Relaxed structures: Fm-3m Ag(111) on Cm B4C(010)

11 cells of Ag(111) on 2 of B4C(010), with [21-3] along [101]; the film is strained by +2.2% and −4.7% in the plane and +1.2% along its normal. The learned potential PET-MAD placed the film on the substrate, for up to three pairs of terminations. DFT then relaxed up to 6 Å on each side of the interface, with the rest of the substrate held and the rest of the film rigid, and the same atoms of each slab alone.

The interface (Ag55B144C36), relaxed in r2SCAN+rVV10:
235
Lattice="0.8306 7.6664 0 -10.0826 0 0 0 0 40.96" pbc="T T F"
B -7.078 4.873 6.588
B -2.037 4.873 6.588
B -5.673 5.702 6.581
B -0.632 5.702 6.581
B -5.674 4.168 7.115
B -0.633 4.168 7.115
B -7.071 6.408 7.124
B -2.03 6.408 7.124
B -6.783 1.477 7.642
B -1.742 1.477 7.642
B -7.187 3.764 7.891
B -2.145 3.764 7.891
C -8.024 5.303 7.921
B -4.579 5.272 7.901
C -2.983 5.303 7.921
B 0.462 5.272 7.901
B -5.524 6.823 7.876
B -0.483 6.823 7.876
C -5.774 0.559 8.003
C -0.733 0.559 8.003
C -7.809 2.388 7.994
C -2.768 2.388 7.994
B -5.618 4.009 8.837
B -0.577 4.009 8.837
B -7.111 6.585 8.834
B -2.07 6.585 8.834
B -5 1.019 9.251
B 0.041 1.019 9.251
B -8.55 1.908 9.258
B -3.508 1.908 9.258
B -7.123 4.847 9.34
B -2.081 4.847 9.34
B -5.606 5.761 9.324
B -0.565 5.761 9.324
B -8.56 0.198 9.801
B -3.519 0.198 9.801
B -5.004 2.723 9.808
B 0.037 2.723 9.808
B -5.045 0.007 10.697
B -0.004 0.007 10.697
B -7.541 1.413 10.7
B -2.5 1.413 10.7
C -5.901 1.499 10.706
C -0.86 1.499 10.706
B -8.512 2.926 10.694
B -3.47 2.926 10.694
C -7.828 4.381 10.7
C -2.786 4.381 10.7
B -8.908 5.317 10.744
B -3.866 5.317 10.744
C -4.94 6.261 10.693
C 0.101 6.261 10.693
B -8.553 0.189 11.606
B -3.511 0.189 11.606
B -5.011 2.734 11.598
B 0.03 2.734 11.598
B -5.003 1.016 12.134
B 0.039 1.016 12.134
B -8.547 1.923 12.12
B -3.506 1.923 12.12
B -7.108 4.849 12.057
B -2.067 4.849 12.057
B -5.611 5.756 12.071
B -0.57 5.756 12.071
B -5.617 4.022 12.585
B -0.575 4.022 12.585
B -7.117 6.567 12.593
B -2.075 6.567 12.593
C -5.735 0.557 13.493
C -0.693 0.557 13.493
B -6.824 1.486 13.493
B -1.782 1.486 13.493
C -7.887 2.435 13.493
C -2.846 2.435 13.493
B -7.147 3.832 13.493
B -2.106 3.832 13.493
C -8.003 5.339 13.493
B -4.614 5.252 13.493
C -2.962 5.339 13.493
B 0.427 5.252 13.493
B -5.578 6.772 13.493
B -0.537 6.772 13.493
B -5.617 4.022 14.402
B -0.575 4.022 14.402
B -7.117 6.567 14.393
B -2.075 6.567 14.393
B -5.003 1.016 14.853
B 0.039 1.016 14.853
B -8.547 1.923 14.866
B -3.506 1.923 14.866
B -7.108 4.849 14.93
B -2.067 4.849 14.93
B -5.611 5.756 14.916
B -0.57 5.756 14.916
B -8.553 0.189 15.38
B -3.511 0.189 15.38
B -5.011 2.734 15.389
B 0.03 2.734 15.389
B -7.55 1.418 16.289
B -2.509 1.418 16.289
C -5.897 1.506 16.289
C -0.856 1.506 16.289
B -8.514 2.938 16.289
B -3.473 2.938 16.289
C -7.84 4.39 16.289
C -2.799 4.39 16.289
B -8.929 5.319 16.289
B -3.888 5.319 16.289
C -4.951 6.268 16.289
C 0.09 6.268 16.289
B -4.211 7.665 16.289
B 0.83 7.665 16.289
B -8.553 0.189 17.198
B -3.511 0.189 17.198
B -5.011 2.734 17.189
B 0.03 2.734 17.189
B -7.108 4.849 17.648
B -2.067 4.849 17.648
B -5.003 1.016 17.725
B 0.039 1.016 17.725
B -8.547 1.923 17.712
B -3.506 1.923 17.712
B -5.611 5.756 17.662
B -0.57 5.756 17.662
B -5.617 4.022 18.176
B -0.575 4.022 18.176
B -7.117 6.567 18.185
B -2.075 6.567 18.185
C -5.738 0.551 19.078
C -0.697 0.555 19.075
B -6.818 1.492 19.07
B -1.784 1.49 19.071
C -7.882 2.441 19.074
C -2.85 2.438 19.082
B -7.148 3.841 19.085
B -2.107 3.838 19.087
B -4.612 5.247 19.098
C -8.006 5.344 19.082
C -2.965 5.339 19.085
B 0.429 5.254 19.095
B -5.58 6.763 19.094
B -0.542 6.767 19.089
B -5.627 4.021 19.997
B -0.58 4.033 19.983
B -2.076 6.55 19.972
B -7.11 6.56 19.981
B -5.012 0.994 20.437
B 0.041 1.023 20.418
B -8.536 1.933 20.443
B -3.515 1.921 20.447
B -2.08 4.846 20.542
B -7.123 4.856 20.532
B -5.605 5.733 20.541
B -0.573 5.752 20.538
B -8.548 0.189 20.949
B -3.514 0.162 20.936
B 0.027 2.747 20.947
B -5.03 2.729 20.991
B -2.49 1.408 21.826
C -5.902 1.47 21.849
C -0.862 1.501 21.81
C -7.89 4.413 21.82
C -2.818 4.368 21.849
C 0.15 6.265 21.834
B -7.541 1.433 21.852
B -3.458 2.949 21.886
B -8.492 2.983 21.868
C -4.934 6.207 21.892
B -4.232 7.587 21.865
B 0.803 7.654 21.865
B -8.899 5.347 22.254
B -3.863 5.294 22.253
B -3.515 0.221 22.689
B -8.571 0.276 22.736
B 0.007 2.707 22.724
B -4.981 2.627 22.782
B -4.977 0.973 23.237
B 0.019 1.05 23.236
B -3.462 1.833 23.215
B -8.548 1.95 23.242
Ag -6.785 5.912 23.442
Ag -1.255 4.524 23.452
Ag -6.627 3.026 24.464
Ag -4.411 4.841 24.671
Ag -2.348 6.819 24.678
Ag 0.465 6.29 24.752
Ag -1.411 1.432 24.925
Ag -9.312 3.487 25.021
Ag -5.09 7.623 24.997
Ag -8.55 0.615 25.123
Ag -4.057 2.154 25.283
Ag -6.019 4.232 27.081
Ag -1.28 5.619 27.053
Ag -3.958 6.322 27.211
Ag -0.13 0.082 27.277
Ag -2.804 0.734 27.321
Ag -8.112 2.232 27.284
Ag -0.73 2.864 27.313
Ag -8.693 4.995 27.256
Ag -6.676 6.972 27.303
Ag -5.528 1.429 27.4
Ag -3.341 3.634 27.35
Ag -4.344 0.22 29.65
Ag -7.019 0.917 29.65
Ag -9.693 1.614 29.65
Ag -2.285 2.311 29.65
Ag -4.959 3.008 29.65
Ag -7.633 3.705 29.65
Ag -0.225 4.402 29.65
Ag -2.899 5.099 29.65
Ag -5.574 5.796 29.65
Ag -8.248 6.493 29.65
Ag -0.84 7.19 29.65
Ag -8.576 0.379 32.016
Ag -1.168 1.076 32.016
Ag -3.842 1.773 32.016
Ag -6.516 2.47 32.016
Ag -9.191 3.167 32.016
Ag -1.782 3.864 32.016
Ag -4.457 4.561 32.016
Ag -7.131 5.258 32.016
Ag 0.277 5.955 32.016
Ag -2.397 6.652 32.016
Ag -5.071 7.349 32.016
Ag -2.733 0.545 34.409
Ag -5.407 1.242 34.409
Ag -8.082 1.938 34.409
Ag -0.673 2.635 34.409
Ag -3.348 3.332 34.409
Ag -6.022 4.029 34.409
Ag -8.696 4.726 34.409
Ag -1.288 5.423 34.409
Ag -3.962 6.12 34.409
Ag -6.637 6.817 34.409
Ag 0.772 7.514 34.409

The strained slab of Fm-3m Ag(111) alone (Ag55), relaxed in r2SCAN+rVV10:
55
Lattice="0.8306 7.6664 0 -10.0826 0 0 0 0 23.04" pbc="T T F"
Ag -8.612 0.604 6.763
Ag -1.204 1.299 6.762
Ag -3.878 1.995 6.763
Ag -6.553 2.694 6.763
Ag -9.228 3.39 6.762
Ag -1.819 4.089 6.763
Ag -4.493 4.785 6.763
Ag -7.166 5.482 6.765
Ag 0.242 6.178 6.76
Ag -2.433 6.874 6.761
Ag -5.107 7.573 6.764
Ag -0.089 0.065 9.152
Ag -2.762 0.763 9.151
Ag -5.436 1.46 9.152
Ag -8.111 2.156 9.153
Ag -0.702 2.853 9.151
Ag -3.378 3.55 9.152
Ag -6.053 4.246 9.152
Ag -8.726 4.946 9.152
Ag -1.318 5.639 9.15
Ag -3.991 6.338 9.151
Ag -6.666 7.035 9.151
Ag -4.321 0.219 11.521
Ag -6.995 0.916 11.521
Ag -9.67 1.613 11.521
Ag -2.261 2.31 11.521
Ag -4.936 3.007 11.521
Ag -7.61 3.704 11.521
Ag -0.202 4.401 11.521
Ag -2.876 5.098 11.521
Ag -5.55 5.794 11.521
Ag -8.225 6.491 11.521
Ag -0.816 7.188 11.521
Ag -8.553 0.378 13.887
Ag -1.144 1.075 13.887
Ag -3.819 1.772 13.887
Ag -6.493 2.468 13.887
Ag -9.167 3.166 13.887
Ag -1.759 3.862 13.887
Ag -4.433 4.559 13.887
Ag -7.107 5.256 13.887
Ag 0.301 5.953 13.887
Ag -2.373 6.65 13.887
Ag -5.048 7.347 13.887
Ag -2.71 0.543 16.28
Ag -5.384 1.24 16.28
Ag -8.058 1.937 16.28
Ag -0.65 2.634 16.28
Ag -3.324 3.331 16.28
Ag -5.999 4.028 16.28
Ag -8.673 4.725 16.28
Ag -1.265 5.422 16.28
Ag -3.939 6.119 16.28
Ag -6.613 6.816 16.28
Ag 0.795 7.513 16.28

The interface (Ag55B144C36), relaxed in r2SCAN+rVV10:
235
Lattice="0.8306 7.6664 0 -10.0826 0 0 0 0 40.96" pbc="T T F"
B -8.148 0.155 6.507
B -3.107 0.155 6.507
B -8.437 1.666 6.756
B -3.396 1.666 6.756
B -9.61 0.518 7.136
B -4.569 0.518 7.136
B -7.136 6.344 7.249
B -2.095 6.344 7.249
B -7.037 1.214 7.6
B -1.996 1.214 7.6
C -7.85 2.494 7.901
C -2.809 2.494 7.901
C -5.767 0.466 7.993
C -0.726 0.466 7.993
B -5.606 6.657 8.046
B -0.565 6.657 8.046
B -7.181 3.897 8.056
B -2.14 3.897 8.056
C -8.033 5.29 8.053
C -2.992 5.29 8.053
B -4.647 5.214 8.166
B 0.395 5.214 8.166
B -5.651 4.025 8.93
B -0.61 4.025 8.93
B -7.118 6.535 9.001
B -2.076 6.535 9.001
B -8.519 1.953 9.34
B -3.478 1.953 9.34
B -5.028 1.012 9.35
B 0.013 1.012 9.35
B -7.12 4.85 9.509
B -2.079 4.85 9.509
B -5.651 5.741 9.517
B -0.61 5.741 9.517
B -8.549 0.205 9.887
B -3.508 0.205 9.887
B -5.026 2.73 9.871
B 0.015 2.73 9.871
B -5.047 0.014 10.797
B -0.006 0.014 10.797
B -7.539 1.423 10.777
B -2.498 1.423 10.777
C -5.902 1.492 10.777
C -0.86 1.492 10.777
B -8.513 2.927 10.793
B -3.472 2.927 10.793
C -7.85 4.367 10.835
C -2.809 4.367 10.835
B -8.925 5.31 10.837
B -3.884 5.31 10.837
C -4.933 6.282 10.826
C 0.108 6.282 10.826
B -8.553 0.189 11.704
B -3.511 0.189 11.704
B -5.011 2.734 11.695
B 0.03 2.734 11.695
B -5.003 1.016 12.232
B 0.039 1.016 12.232
B -8.547 1.923 12.218
B -3.506 1.923 12.218
B -7.108 4.849 12.155
B -2.067 4.849 12.155
B -5.611 5.756 12.168
B -0.57 5.756 12.168
B -5.617 4.022 12.682
B -0.575 4.022 12.682
B -7.117 6.567 12.691
B -2.075 6.567 12.691
C -5.735 0.557 13.591
C -0.693 0.557 13.591
B -6.824 1.486 13.591
B -1.782 1.486 13.591
C -7.887 2.435 13.591
C -2.846 2.435 13.591
B -7.147 3.832 13.591
B -2.106 3.832 13.591
C -8.003 5.339 13.591
B -4.614 5.252 13.591
C -2.962 5.339 13.591
B 0.427 5.252 13.591
B -5.578 6.772 13.591
B -0.537 6.772 13.591
B -5.617 4.022 14.5
B -0.575 4.022 14.5
B -7.117 6.567 14.491
B -2.075 6.567 14.491
B -5.003 1.016 14.95
B 0.039 1.016 14.95
B -8.547 1.923 14.964
B -3.506 1.923 14.964
B -7.108 4.849 15.027
B -2.067 4.849 15.027
B -5.611 5.756 15.014
B -0.57 5.756 15.014
B -8.553 0.189 15.478
B -3.511 0.189 15.478
B -5.011 2.734 15.487
B 0.03 2.734 15.487
B -7.55 1.418 16.387
B -2.509 1.418 16.387
C -5.897 1.506 16.387
C -0.856 1.506 16.387
B -8.514 2.938 16.387
B -3.473 2.938 16.387
C -7.84 4.39 16.387
C -2.799 4.39 16.387
B -8.929 5.319 16.387
B -3.888 5.319 16.387
C -4.951 6.268 16.387
C 0.09 6.268 16.387
B -4.211 7.665 16.387
B 0.83 7.665 16.387
B -8.553 0.189 17.296
B -3.511 0.189 17.296
B -5.011 2.734 17.287
B 0.03 2.734 17.287
B -7.108 4.849 17.746
B -2.067 4.849 17.746
B -5.003 1.016 17.823
B 0.039 1.016 17.823
B -8.547 1.923 17.809
B -3.506 1.923 17.809
B -5.611 5.756 17.76
B -0.57 5.756 17.76
B -5.617 4.022 18.274
B -0.575 4.022 18.274
B -7.117 6.567 18.282
B -2.075 6.567 18.282
C -0.709 0.539 19.14
C -5.741 0.541 19.158
B -6.828 1.475 19.162
B -1.792 1.474 19.153
C -2.829 2.45 19.163
C -7.864 2.451 19.155
B -7.145 3.85 19.196
B -2.108 3.849 19.193
C -8.007 5.337 19.198
B -4.617 5.258 19.198
C -2.968 5.344 19.192
B 0.428 5.256 19.2
B -5.587 6.763 19.184
B -0.54 6.76 19.188
B -5.621 4.043 20.108
B -0.585 4.044 20.108
B -7.131 6.557 20.096
B -2.081 6.562 20.101
B 0.07 1.021 20.43
B -4.985 1.007 20.477
B -8.543 1.905 20.484
B -3.496 1.893 20.499
B -2.127 4.87 20.644
B -5.608 5.776 20.628
B -0.55 5.77 20.643
B -7.155 4.854 20.671
B -8.575 0.193 21.018
B -3.522 0.184 21.044
B -4.983 2.701 20.987
B 0.047 2.702 20.976
B -7.528 1.407 21.842
B -2.475 1.411 21.842
B -5.093 0.051 21.928
B -0.019 0.067 21.88
C -5.903 1.49 21.898
C -0.862 1.469 21.853
B -8.51 2.861 21.938
B -3.463 2.844 21.96
C -7.918 4.359 22.029
C -2.915 4.394 21.992
C -4.969 6.352 22.013
C 0.122 6.356 22.049
B -9.178 5.091 22.459
B -4.225 5.092 22.488
B -0.023 2.546 22.711
B -5.031 2.62 22.725
B -1.854 4.353 23.029
B -5.721 5.746 23.224
B -7.056 4.684 23.322
B -0.469 5.738 23.349
B -5.412 4.085 23.443
B -0.339 4.035 23.474
Ag -2.367 7.611 23.553
Ag -8.467 1.397 23.997
Ag -3.661 2.631 24.794
Ag -7.085 6.514 24.947
Ag -5.677 0.62 24.99
Ag -0.865 2.344 25.103
Ag -4.39 5.538 25.135
Ag 0.147 7.255 25.086
Ag -6.516 3.271 25.203
Ag -8.966 4.482 25.173
Ag -1.74 5.145 25.23
Ag -2.598 1.584 27.24
Ag -7.326 0.269 27.319
Ag 0.104 0.99 27.381
Ag -5.261 2.264 27.429
Ag -8.004 3.02 27.448
Ag -3.278 4.321 27.4
Ag -5.952 5.095 27.45
Ag -3.818 7.144 27.362
Ag -0.571 3.772 27.477
Ag -8.569 5.9 27.45
Ag -1.167 6.55 27.505
Ag -1.515 0.388 29.787
Ag -4.189 1.085 29.787
Ag -6.864 1.782 29.787
Ag -9.538 2.479 29.787
Ag -2.13 3.176 29.787
Ag -4.804 3.873 29.787
Ag -7.478 4.57 29.787
Ag -0.07 5.267 29.787
Ag -2.744 5.963 29.787
Ag -5.418 6.66 29.787
Ag -8.093 7.357 29.787
Ag -5.747 0.547 32.154
Ag -8.421 1.244 32.154
Ag -1.013 1.941 32.154
Ag -3.687 2.638 32.154
Ag -6.361 3.335 32.154
Ag -9.036 4.032 32.154
Ag -1.627 4.729 32.154
Ag -4.301 5.425 32.154
Ag -6.976 6.122 32.154
Ag 0.432 6.819 32.154
Ag -2.242 7.516 32.154
Ag -7.312 0.015 34.546
Ag -9.986 0.712 34.546
Ag -2.578 1.409 34.546
Ag -5.253 2.106 34.546
Ag -7.927 2.803 34.546
Ag -0.518 3.5 34.546
Ag -3.193 4.197 34.546
Ag -5.867 4.894 34.546
Ag -8.541 5.591 34.546
Ag -1.133 6.288 34.546
Ag -3.807 6.985 34.546
